Relaxed structures from a DFT study of these cases:
- N on Si's site with added H near the interface of Al2O3 on Si(001)
- N on Si's site near the interface of Al2O3 on Si(001)

They can include metastable forms and reference structures, such as a clean host or a free molecule. Learned potentials proposed many of the starting structures, and made any amorphous part.

A periodic cell (Al54H4NO93Si103, charge +1), relaxed in r2SCAN:
255
Lattice="10.8885 0 0 0 10.8885 0 0.0498 0.3116 31.9149" pbc="T T T"
O 1.459 4.242 0.049
O 4.04 7.094 0.119
Si 0.242 5.29 0.528
Si 5.111 5.918 0.529
Si 6.015 10.423 0.494
Si 8.373 2.576 0.55
Si 7.75 8.758 0.639
Si 10.703 0.437 0.676
Si 2.572 3.184 0.694
Si 3.044 8.254 0.72
Si 1.392 6.954 1.815
Si 6.816 6.968 1.836
Si 6.88 1.328 1.853
Si 9.573 4.158 1.88
Si 9.507 9.692 1.885
Si 1.442 1.543 1.955
Si 4.117 4.335 1.984
Si 4.323 9.675 2.003
Si 2.856 0.154 3.234
Si 5.528 2.836 3.157
Si 8.216 5.586 3.164
Si 0.047 8.311 3.178
Si 0.021 2.848 3.322
Si 2.723 5.653 3.318
Si 8.227 0.127 3.359
Si 5.559 8.263 3.372
Si 4.171 1.532 4.604
Si 1.401 4.233 4.648
Si 6.873 4.212 4.55
Si 9.573 6.95 4.564
Si 1.437 9.669 4.553
Si 9.594 1.492 4.695
Si 4.13 6.95 4.678
Si 6.899 9.626 4.717
Si 0.107 0.121 5.981
Si 5.513 0.156 5.991
Si 2.791 2.868 5.98
Si 8.21 2.881 5.983
Si 0.035 5.602 5.971
Si 5.513 5.554 5.964
Si 2.774 8.336 5.981
Si 8.264 8.263 6.028
Si 4.158 4.214 7.339
Si 9.585 4.23 7.345
Si 1.428 6.949 7.324
Si 4.145 9.674 7.348
Si 9.625 9.665 7.338
Si 1.456 1.487 7.365
Si 6.867 1.518 7.362
Si 6.873 6.897 7.367
Si 8.257 0.142 8.69
Si 2.841 0.152 8.747
Si 0.054 2.852 8.698
Si 5.503 2.874 8.724
Si 8.214 5.528 8.749
Si 2.8 5.585 8.682
Si 0.084 8.315 8.686
Si 5.513 8.306 8.699
Si 1.444 4.205 10.03
Si 9.633 6.931 10.013
Si 4.22 1.5 10.127
Si 9.57 1.505 10.095
Si 6.871 4.155 10.148
Si 4.179 6.917 10.061
Si 1.466 9.624 10.053
Si 6.888 9.688 10.052
Si 0.114 0.167 11.403
Si 2.781 2.843 11.41
Si 0.077 5.582 11.368
Si 2.814 8.273 11.414
Si 8.201 8.258 11.379
Si 5.646 0.185 11.513
Si 5.558 5.597 11.464
Si 8.187 2.766 11.57
Si 9.831 9.405 12.523
Si 4.182 4.177 12.723
Si 9.543 4.296 12.703
Si 1.44 6.894 12.743
Si 4.199 9.687 12.672
Si 1.417 1.518 12.82
Si 6.917 6.971 12.87
Si 6.945 1.405 13.199
Si 10.734 2.853 14.036
Si 2.835 5.511 14.046
Si 5.628 8.536 14.091
Si 2.862 10.989 14.061
Si 8.284 5.583 14.234
Si 0.068 8.238 14.161
Si 5.433 2.907 14.272
N 7.824 0.543 14.563
Si 4.169 7.07 15.231
Si 1.341 4.162 15.34
Si 9.183 1.509 15.38
Si 1.421 9.706 15.371
Si 6.971 10.063 15.511
Si 4.006 1.496 15.597
Si 6.814 4.303 15.613
Si 9.616 6.977 15.656
Si 0.212 0.544 16.347
Si 1.981 2.238 16.54
Si 5.754 6.138 16.633
Si 2.663 8.17 16.611
Si 0.503 5.816 16.742
Si 8.099 8.381 16.876
O 6.839 7.326 17.014
Si 5.554 0.49 17.102
Si 7.923 2.764 17.057
O 1.602 6.995 17.102
O 6.889 1.476 17.544
H 10.799 0.241 17.772
O 3.579 8.738 17.795
H 5.098 5.671 17.865
O 2.088 2.312 18.189
O 0.4 5.061 18.185
O 8.58 8.924 18.306
O 8.354 3.354 18.475
O 5.16 0.377 18.735
Al 0.981 3.636 19.248
O 1.437 10.046 19.226
Al 1.574 0.86 19.304
Al 6.985 0.901 19.428
Al 3.742 8.247 19.444
O 8.748 0.645 19.616
O 2.437 4.644 19.598
O 5.452 7.62 19.567
O 0.303 2.053 19.696
O 5.332 4.716 19.807
O 7.883 5.619 19.832
Al 1.13 6.058 19.752
Al 8.641 9.672 19.917
O 2.232 7.478 19.968
Al 7.663 3.779 20.149
Al 6.213 6.137 20.052
O 10.665 7.23 20.067
O 6.568 2.336 20.302
Al 0.835 8.8 20.334
O 6.892 10.162 20.291
Al 4.402 11.082 20.425
O 2.859 1.046 20.514
Al 3.846 4.425 20.581
O 0.197 4.707 20.55
Al 9.803 1.601 20.656
Al 9.104 6.626 20.69
O 4.272 9.381 20.695
O 10.157 9.655 20.8
Al 6.032 8.702 20.96
O 8.072 8.116 21.056
O 9.065 3.141 21.183
O 4.104 3.035 21.632
O 6.083 6.639 21.779
O 5.232 0.734 21.898
O 6.913 4.074 22.047
O 3.378 5.511 22.001
O 10.6 0.938 22.059
Al 2.765 1.931 22.055
Al 5.833 2.514 22.056
O 1.373 9.223 22.092
Al 10.426 4.433 22.151
O 9.059 5.693 22.221
O 1.484 3.153 22.351
Al 10.631 10.038 22.519
O 6.221 9.144 22.725
Al 4.632 6.473 22.751
O 7.357 1.678 22.891
Al 8.196 8.453 22.874
Al 6.664 10.938 22.903
Al 8.307 3.13 22.988
Al 2.154 4.66 22.987
O 0.7 5.621 23.044
Al 7.21 5.586 23.102
O 9.988 8.308 23.164
O 8.351 10.226 23.247
O 2.15 0.924 23.337
O 3.974 7.974 23.258
Al 2.42 8.782 23.399
Al 0.396 1.802 23.541
O 10.051 3.175 23.467
Al 10.893 7.004 23.949
O 5.288 2.736 23.96
O 5.472 5.575 23.979
O 7.645 7.16 23.951
O 7.933 4.359 24.313
Al 4.976 9.186 24.272
O 10.744 10.822 24.251
O 2.981 4.125 24.423
O 5.734 10.835 24.491
O 1.457 7.856 24.568
Al 4.744 4.207 24.705
O 3.202 9.783 24.696
Al 9.126 10.488 24.841
Al 2.15 0.45 25.089
Al 5.077 1.43 25.088
O 1.03 2.059 25.314
O 10.248 6.159 25.354
Al 8.864 5.066 25.595
Al 7.394 7.686 25.645
O 5.705 8.3 25.644
O 3.447 1.583 25.698
O 8.552 9.05 25.703
Al 2.312 3.163 25.859
O 8.556 0.617 26.187
Al 1.991 8.438 26.2
O 7.717 6.105 26.444
O 1.442 10.221 26.434
O 4.489 4.347 26.483
O 5.877 2.022 26.562
O 1.847 4.915 26.552
O 9.866 4.229 26.814
O 3.465 7.444 26.754
Al 0.277 5.744 26.913
Al 3.39 5.709 27.063
Al 7.355 1.376 27.181
O 0.792 7.52 27.181
Al 5.184 8.118 27.418
Al 8.228 9.755 27.369
O 2.735 2.894 27.736
Al 4.728 2.868 27.678
O 7.245 8.293 27.681
Al 0.412 10.866 27.738
Al 9.672 2.982 27.997
O 9.94 9.727 27.962
O 7.961 2.651 28.185
Al 7.612 6.593 28.173
O 7.053 10.891 28.22
O 10.62 1.525 28.335
O 5.651 6.546 28.262
O 4.679 9.428 28.389
O 9.432 6.893 28.541
Al 10.642 8.134 28.487
O 0.512 5.227 28.683
O 4.434 1.357 28.779
O 3.316 5.283 28.846
Al 2.705 1.544 28.95
Al 1.906 4.197 28.868
O 1.8 10.942 28.932
O 5.601 3.779 28.958
Al 5.456 10.756 29.122
O 7.958 5.227 29.299
Al 5.001 5.402 29.414
Al 7.283 3.638 29.537
Al 9.811 5.412 29.622
O 9.904 3.514 29.69
O 1.65 2.697 29.899
O 0.574 8.575 29.89
Al 10.856 2.075 30.173
Al 1.41 9.938 30.372
O 5.713 10.918 30.845
O 0.398 0.428 31.03
O 5.526 5.554 31.034
O 7.534 3.162 31.165
O 10.296 6.01 31.177
H 8.225 8.692 31.172
H 3.439 2.874 31.531
O 2.619 9.62 31.516
O 9.79 1.984 31.892

A periodic cell (Al54H4NO93Si103, charge +1), relaxed in r2SCAN:
255
Lattice="10.8885 0 0 0 10.8885 0 0.0498 0.3116 31.9149" pbc="T T T"
O 1.478 4.272 0.029
O 4.052 7.118 0.113
Si 0.254 5.313 0.519
Si 5.12 5.941 0.529
Si 6.02 10.452 0.496
Si 8.384 2.594 0.55
Si 7.758 8.792 0.65
Si 10.713 0.454 0.686
Si 2.586 3.217 0.694
Si 3.055 8.278 0.712
Si 1.397 6.986 1.808
Si 6.822 6.998 1.839
Si 6.885 1.36 1.852
Si 9.583 4.188 1.872
Si 9.509 9.727 1.903
Si 1.452 1.576 1.953
Si 4.124 4.369 1.99
Si 4.325 9.704 1.999
Si 2.865 0.19 3.234
Si 5.541 2.87 3.158
Si 8.229 5.621 3.161
Si 0.057 8.346 3.18
Si 0.032 2.888 3.321
Si 2.729 5.694 3.318
Si 8.231 0.175 3.37
Si 5.562 8.299 3.374
Si 6.885 4.25 4.549
Si 4.181 1.57 4.602
Si 1.404 4.28 4.648
Si 9.578 6.992 4.565
Si 1.442 9.711 4.556
Si 9.601 1.546 4.703
Si 4.129 6.994 4.686
Si 6.899 9.674 4.715
Si 0.114 0.17 5.982
Si 5.514 0.195 5.999
Si 2.801 2.912 5.968
Si 8.228 2.943 5.999
Si 5.524 5.594 5.957
Si 0.045 5.656 5.975
Si 8.268 8.319 6.022
Si 2.772 8.381 5.992
Si 4.161 4.26 7.331
Si 1.419 7.008 7.348
Si 9.634 9.713 7.34
Si 1.47 1.541 7.358
Si 6.882 1.559 7.356
Si 9.591 4.314 7.366
Si 6.875 6.954 7.352
Si 4.138 9.723 7.361
Si 8.265 0.186 8.694
Si 0.08 2.92 8.681
Si 5.518 2.924 8.704
Si 2.806 5.633 8.679
Si 5.501 8.33 8.694
Si 0.08 8.381 8.716
Si 2.822 0.191 8.76
Si 8.246 5.663 8.764
Si 1.445 4.282 10.04
Si 6.891 9.687 10.028
Si 4.227 1.55 10.101
Si 9.614 1.567 10.062
Si 6.876 4.267 10.08
Si 4.149 6.968 10.085
Si 9.597 7.094 10.113
Si 1.418 9.721 10.102
Si 5.661 0.195 11.442
Si 2.806 2.897 11.39
Si 8.222 2.894 11.435
Si 0.085 5.686 11.369
Si 2.768 8.331 11.428
Si 0.053 0.21 11.462
Si 5.558 5.638 11.457
Si 8.229 8.462 11.527
Si 4.243 4.157 12.732
Si 9.573 4.353 12.672
Si 4.188 9.74 12.661
Si 1.441 1.574 12.78
Si 1.355 7.022 12.815
Si 7.162 1.364 12.93
Si 6.944 6.98 12.863
Si 9.416 10.025 12.941
N 8.48 0.459 13.841
Si 10.83 2.96 13.997
Si 2.831 5.53 14.01
Si 5.507 8.431 14.052
Si 2.832 11.007 14.053
Si 5.561 2.725 14.173
Si 8.278 5.562 14.235
Si 10.763 8.421 14.187
Si 9.352 1.464 15.134
Si 1.389 4.226 15.347
Si 4.176 6.974 15.328
Si 1.428 9.692 15.38
Si 6.837 4.137 15.524
Si 4.042 1.477 15.567
Si 9.527 6.99 15.683
Si 6.216 9.276 16.093
Si 0.309 0.6 16.301
Si 2.044 2.289 16.538
Si 2.657 8.162 16.63
Si 5.636 5.739 16.679
Si 0.476 5.851 16.74
Si 7.897 2.558 16.948
O 1.552 7.042 17.149
Si 5.415 0.412 17.187
Si 7.846 7.89 17.161
O 6.899 1.221 17.459
O 6.84 6.595 17.484
H 10.769 0.367 17.709
H 4.725 5.133 17.67
O 3.606 8.744 17.801
O 2.113 2.314 18.195
O 0.402 5.047 18.158
O 8.319 3.172 18.369
O 8.468 8.637 18.428
O 5.091 0.395 18.815
O 1.436 10.038 19.207
Al 1.579 0.853 19.289
Al 0.949 3.631 19.253
Al 6.988 0.814 19.441
Al 3.746 8.233 19.457
O 8.748 0.535 19.607
O 2.406 4.638 19.626
O 5.441 7.601 19.566
O 0.293 2.029 19.68
Al 1.129 6.053 19.731
O 5.332 4.724 19.761
O 7.94 5.518 19.852
Al 6.273 6.115 19.984
O 2.239 7.469 19.959
Al 8.626 9.549 19.956
Al 7.711 3.69 20.098
O 10.683 7.227 20.064
O 6.583 2.283 20.273
Al 0.846 8.79 20.328
O 6.881 10.075 20.289
O 0.103 4.734 20.498
Al 4.355 11.062 20.497
O 2.814 1.025 20.554
Al 9.811 1.507 20.642
Al 3.86 4.421 20.561
Al 9.175 6.512 20.713
O 4.253 9.351 20.731
O 10.166 9.624 20.802
Al 6.007 8.642 20.993
O 8.123 8.031 21.089
O 9.078 3.05 21.153
O 4.109 3.015 21.607
O 6.111 6.626 21.739
O 5.256 0.707 21.912
Al 2.689 1.999 22.036
Al 5.845 2.488 22.05
O 6.931 4.032 22.03
O 3.427 5.516 21.979
O 10.613 0.891 22.065
O 1.387 9.212 22.095
O 1.472 3.286 22.206
Al 10.541 4.356 22.162
O 9.107 5.605 22.26
Al 10.63 9.995 22.52
Al 4.683 6.456 22.74
O 6.219 9.117 22.739
O 7.383 1.646 22.883
Al 8.223 8.399 22.879
Al 6.683 10.912 22.907
Al 8.338 3.102 22.952
Al 2.202 4.698 22.969
O 0.744 5.639 23.035
Al 7.25 5.532 23.089
O 10.011 8.286 23.184
O 8.363 10.18 23.226
O 3.991 7.929 23.283
O 2.095 1.028 23.358
Al 2.447 8.76 23.392
O 10.084 3.112 23.468
Al 0.319 1.68 23.637
O 5.306 2.711 23.946
O 7.656 7.114 23.949
O 5.502 5.534 23.958
Al 10.92 6.986 23.962
O 7.957 4.308 24.308
Al 4.995 9.178 24.264
O 10.712 10.806 24.267
O 2.987 4.074 24.39
O 5.784 10.817 24.511
O 1.48 7.86 24.582
O 3.245 9.844 24.593
Al 4.752 4.178 24.69
Al 9.092 10.455 24.838
Al 2.205 0.45 25.094
Al 5.11 1.415 25.085
O 1.024 2.009 25.389
O 10.259 6.133 25.35
Al 8.871 5.04 25.587
Al 7.386 7.651 25.639
O 5.702 8.276 25.642
O 3.478 1.587 25.7
O 8.537 9.019 25.695
Al 2.31 3.154 25.864
O 8.548 0.591 26.181
Al 1.973 8.395 26.235
O 7.722 6.077 26.44
O 1.486 10.19 26.419
O 4.484 4.33 26.467
O 1.856 4.915 26.509
O 5.893 2.019 26.562
O 9.874 4.207 26.81
O 3.462 7.432 26.762
Al 0.282 5.71 26.911
Al 3.392 5.692 27.061
Al 7.362 1.359 27.187
O 0.78 7.489 27.193
Al 5.19 8.103 27.422
Al 8.227 9.734 27.364
O 2.732 2.895 27.745
Al 4.729 2.855 27.671
O 7.246 8.271 27.68
Al 0.427 10.857 27.712
O 9.952 9.712 27.929
Al 9.682 2.965 27.999
O 7.971 2.633 28.187
Al 7.615 6.57 28.169
O 7.057 10.872 28.219
O 10.623 1.504 28.336
O 5.65 6.525 28.251
O 4.686 9.415 28.389
O 9.431 6.876 28.54
Al 10.634 8.123 28.492
O 0.524 5.202 28.675
O 4.435 1.342 28.765
O 3.317 5.272 28.846
Al 2.707 1.531 28.95
Al 1.915 4.181 28.914
O 1.8 10.93 28.92
O 5.601 3.767 28.955
Al 5.459 10.745 29.125
O 7.962 5.208 29.293
Al 5.004 5.392 29.417
Al 7.284 3.623 29.533
Al 9.816 5.397 29.619
O 9.915 3.503 29.687
O 1.657 2.673 29.916
O 0.566 8.575 29.888
Al 10.855 2.059 30.179
Al 1.405 9.938 30.37
O 5.72 10.933 30.843
O 0.397 0.422 31.037
O 5.529 5.565 31.034
O 7.544 3.163 31.161
O 10.308 6.016 31.16
H 8.242 8.731 31.183
H 3.461 2.914 31.531
O 2.635 9.631 31.492
O 9.801 1.996 31.892

A periodic cell (Al54H4NO93Si103, net moment 1 μB), relaxed in r2SCAN:
255
Lattice="10.8885 0 0 0 10.8885 0 0.0498 0.3116 31.9149" pbc="T T T"
O 1.468 4.235 0.039
O 4.052 7.084 0.111
Si 0.251 5.283 0.528
Si 5.123 5.909 0.531
Si 6.023 10.416 0.496
Si 8.38 2.569 0.552
Si 7.758 8.749 0.637
Si 10.713 0.429 0.678
Si 2.581 3.177 0.692
Si 3.056 8.243 0.717
Si 1.404 6.945 1.815
Si 6.827 6.958 1.837
Si 6.891 1.319 1.853
Si 9.585 4.15 1.88
Si 9.52 9.679 1.879
Si 1.453 1.536 1.955
Si 4.128 4.324 1.981
Si 4.332 9.664 2.003
Si 2.866 0.145 3.236
Si 5.539 2.827 3.159
Si 8.228 5.578 3.167
Si 0.059 8.301 3.18
Si 0.033 2.84 3.325
Si 2.736 5.643 3.317
Si 8.242 0.114 3.355
Si 5.569 8.253 3.374
Si 4.182 1.522 4.606
Si 1.413 4.226 4.65
Si 6.885 4.202 4.553
Si 9.586 6.941 4.569
Si 1.448 9.659 4.558
Si 9.605 1.478 4.692
Si 4.14 6.94 4.681
Si 6.916 9.617 4.713
Si 0.117 0.111 5.987
Si 5.531 0.144 5.988
Si 2.801 2.858 5.983
Si 8.225 2.866 5.981
Si 5.526 5.546 5.968
Si 0.049 5.592 5.976
Si 2.787 8.325 5.986
Si 8.277 8.256 6.033
Si 4.169 4.206 7.341
Si 9.595 4.211 7.341
Si 1.435 6.946 7.334
Si 4.167 9.667 7.344
Si 1.469 1.476 7.37
Si 6.881 1.506 7.366
Si 6.888 6.888 7.372
Si 9.637 9.655 7.35
Si 2.858 0.131 8.741
Si 8.266 0.135 8.704
Si 0.064 2.839 8.704
Si 5.514 2.866 8.727
Si 8.239 5.514 8.742
Si 2.812 5.576 8.684
Si 0.096 8.305 8.701
Si 5.529 8.3 8.704
Si 1.447 4.205 10.033
Si 9.616 6.931 10.019
Si 4.224 1.493 10.125
Si 9.59 1.492 10.113
Si 6.883 4.155 10.145
Si 4.184 6.917 10.063
Si 1.47 9.646 10.058
Si 6.903 9.671 10.071
Si 0.109 0.122 11.413
Si 2.784 2.836 11.411
Si 0.083 5.588 11.363
Si 2.812 8.271 11.408
Si 8.253 8.267 11.386
Si 5.654 0.185 11.515
Si 5.571 5.6 11.463
Si 8.192 2.761 11.572
Si 4.19 4.176 12.716
Si 9.546 4.301 12.699
Si 9.684 9.557 12.677
Si 4.198 9.687 12.669
Si 1.403 1.508 12.804
Si 1.436 6.902 12.755
Si 6.933 6.991 12.853
Si 6.942 1.411 13.206
Si 10.734 2.853 14.032
Si 2.841 5.513 14.026
Si 0.058 8.252 14.119
Si 5.633 8.539 14.087
Si 2.853 10.986 14.057
Si 8.291 5.598 14.229
Si 5.437 2.91 14.27
N 7.791 0.579 14.604
Si 4.171 7.069 15.225
Si 1.343 4.171 15.328
Si 9.181 1.516 15.387
Si 1.411 9.691 15.361
Si 6.964 10.071 15.516
Si 4.003 1.499 15.586
Si 6.82 4.312 15.605
Si 9.631 7.001 15.645
Si 0.221 0.547 16.333
Si 1.978 2.246 16.521
Si 5.759 6.143 16.626
Si 2.663 8.169 16.602
Si 0.503 5.825 16.732
Si 8.099 8.384 16.87
O 6.842 7.326 17.03
Si 5.552 0.498 17.091
Si 7.923 2.773 17.051
O 1.613 6.989 17.122
O 6.882 1.489 17.552
H 10.828 0.265 17.77
O 3.574 8.741 17.795
H 5.105 5.676 17.861
O 2.079 2.319 18.18
O 0.398 5.064 18.181
O 8.574 8.925 18.31
O 8.347 3.355 18.479
O 5.161 0.38 18.734
Al 0.988 3.634 19.227
O 1.437 10.046 19.239
Al 1.569 0.862 19.283
Al 6.981 0.909 19.412
Al 3.73 8.254 19.44
O 8.745 0.65 19.615
O 2.443 4.645 19.588
O 5.441 7.622 19.576
O 0.306 2.057 19.702
Al 1.127 6.057 19.73
O 5.341 4.708 19.815
O 7.879 5.622 19.83
Al 8.638 9.68 19.909
Al 6.21 6.14 20.041
O 2.227 7.478 19.976
Al 7.654 3.78 20.137
O 10.661 7.228 20.064
O 6.566 2.332 20.308
Al 0.83 8.797 20.332
O 6.891 10.174 20.301
Al 4.401 0.199 20.411
O 2.857 1.051 20.498
O 0.211 4.703 20.549
Al 9.801 1.608 20.649
Al 3.847 4.423 20.573
Al 9.097 6.633 20.679
O 4.266 9.389 20.692
O 10.15 9.652 20.803
Al 6.025 8.714 20.952
O 8.063 8.118 21.054
O 9.06 3.148 21.181
O 4.1 3.036 21.631
O 6.085 6.626 21.779
O 5.218 0.737 21.899
Al 2.77 1.919 22.047
O 3.375 5.506 21.997
O 10.588 0.94 22.06
Al 5.829 2.513 22.051
O 6.91 4.071 22.051
Al 10.413 4.438 22.137
O 1.366 9.221 22.093
O 9.055 5.701 22.215
O 1.485 3.135 22.361
Al 10.628 10.04 22.516
Al 4.63 6.469 22.744
O 6.211 9.141 22.722
O 7.351 1.676 22.893
Al 8.192 8.451 22.868
Al 6.657 10.936 22.895
Al 8.301 3.129 22.983
Al 2.148 4.653 22.978
O 0.694 5.613 23.043
Al 7.205 5.587 23.093
O 9.982 8.307 23.165
O 8.342 10.222 23.249
O 2.152 0.91 23.33
O 3.97 7.97 23.255
Al 2.415 8.776 23.395
Al 0.401 1.816 23.524
O 10.047 3.182 23.461
Al 10.889 6.998 23.942
O 7.641 7.16 23.949
O 5.284 2.735 23.962
O 5.466 5.578 23.981
O 10.745 10.814 24.25
O 7.93 4.361 24.31
Al 4.973 9.181 24.267
O 2.978 4.125 24.419
O 5.724 10.832 24.486
O 1.454 7.847 24.563
Al 4.74 4.207 24.701
O 3.193 9.768 24.706
Al 9.126 10.484 24.837
Al 2.137 0.447 25.083
Al 5.07 1.427 25.084
O 1.028 2.061 25.302
O 10.245 6.157 25.352
Al 8.863 5.063 25.591
Al 7.393 7.684 25.641
O 5.705 8.299 25.643
O 3.44 1.577 25.694
O 8.551 9.048 25.703
Al 2.31 3.162 25.854
O 8.553 0.615 26.183
Al 1.994 8.44 26.19
O 7.717 6.104 26.442
O 1.435 10.221 26.433
O 4.487 4.344 26.48
O 1.846 4.915 26.544
O 5.873 2.017 26.56
O 9.865 4.224 26.811
O 3.466 7.441 26.753
Al 0.278 5.743 26.908
Al 3.388 5.706 27.06
Al 7.353 1.375 27.178
O 0.794 7.52 27.173
Al 5.184 8.115 27.417
Al 8.227 9.753 27.367
O 2.733 2.894 27.734
Al 4.727 2.866 27.677
O 7.245 8.291 27.682
Al 0.411 10.861 27.744
Al 9.673 2.979 27.997
O 9.937 9.724 27.96
O 7.961 2.65 28.181
Al 7.614 6.59 28.171
O 7.052 10.89 28.217
O 10.618 1.519 28.335
O 5.651 6.543 28.259
O 4.681 9.428 28.384
O 9.436 6.889 28.535
Al 10.644 8.132 28.48
O 0.515 5.226 28.677
O 4.434 1.355 28.777
O 3.316 5.28 28.844
Al 2.704 1.542 28.948
Al 1.906 4.194 28.875
O 1.805 10.938 28.929
O 5.603 3.777 28.954
Al 5.456 10.754 29.124
O 7.961 5.224 29.295
Al 5.002 5.4 29.414
Al 7.284 3.637 29.538
Al 9.816 5.41 29.622
O 9.908 3.513 29.686
O 1.647 2.692 29.895
O 0.58 8.576 29.877
Al 10.853 2.071 30.181
Al 1.418 9.934 30.372
O 5.719 10.914 30.843
O 0.409 0.422 31.027
O 5.537 5.547 31.03
O 7.545 3.156 31.161
O 10.308 6.006 31.172
H 8.225 8.685 31.166
H 3.443 2.868 31.522
O 2.634 9.604 31.503
O 9.799 1.976 31.883
